Na5FBr4 (I4/mmm)

This crystal was built from Ag5FBr4 (I4/mmm; itself a randomly generated crystal) by replacing Ag by Na.

We optimised the atoms and lattice with plane-wave PBEsol in Quantum ESPRESSO, keeping the symmetry. We then ran r2SCAN+D3(BJ) (GPAW) on the result. For comparison we relaxed it with the machine-learned potential SevenNet-0.

Computing times, on virtual CPUs of a shared server
Method | k-points | One run
PBEsol (Quantum ESPRESSO) | 6×6×6 | 2.2 min on 8 CPUs
r2SCAN+D3(BJ) (GPAW) | 6×6×6 | not given
SevenNet-0 | n/a | under 1 s on 1 CPU
One run is the wall time to compute the 10-atom cell from scratch, at fixed geometry with those k-points, plus any analysis of its bands, orbitals and charges, which differs between methods.

A machine-learned potential finds that this structure, once disturbed, distorts and gains at least 70 meV per atom. The formation energy's elemental references include the Br2 molecule.

data_Na5FBr4
_symmetry_space_group_name_H-M 'I4/mmm'
_symmetry_Int_Tables_number 139
_cell_length_a 9.462
_cell_length_b 9.462
_cell_length_c 5.699
_cell_angle_alpha 90
_cell_angle_beta 90
_cell_angle_gamma 90
loop_
_atom_site_label
_atom_site_fract_x
_atom_site_fract_y
_atom_site_fract_z
F1 0 0 0.5
Br1 0 0.2944 0
Na1 0 0 0
Na2 0.2351 0.5 0

Property | PBEsol | SevenNet-0 | r2SCAN+D3(BJ)
Band gap (eV) | 3.39 | n/a | 4.10
Formation energy (eV/atom) | −1.758 | −1.765 | n/a
Volume per atom (Å³) | 25.51 | 26.93 | n/a
Bulk modulus (GPa) | n/a | 23 | n/a

In PBEsol the gap is direct; the valence edge is mainly Br p; the conduction edge is mainly Na s and Br s.

At 0 K, SevenNet-0 finds it unstable, with imaginary vibration at the zone centre (down to 99i cm⁻¹).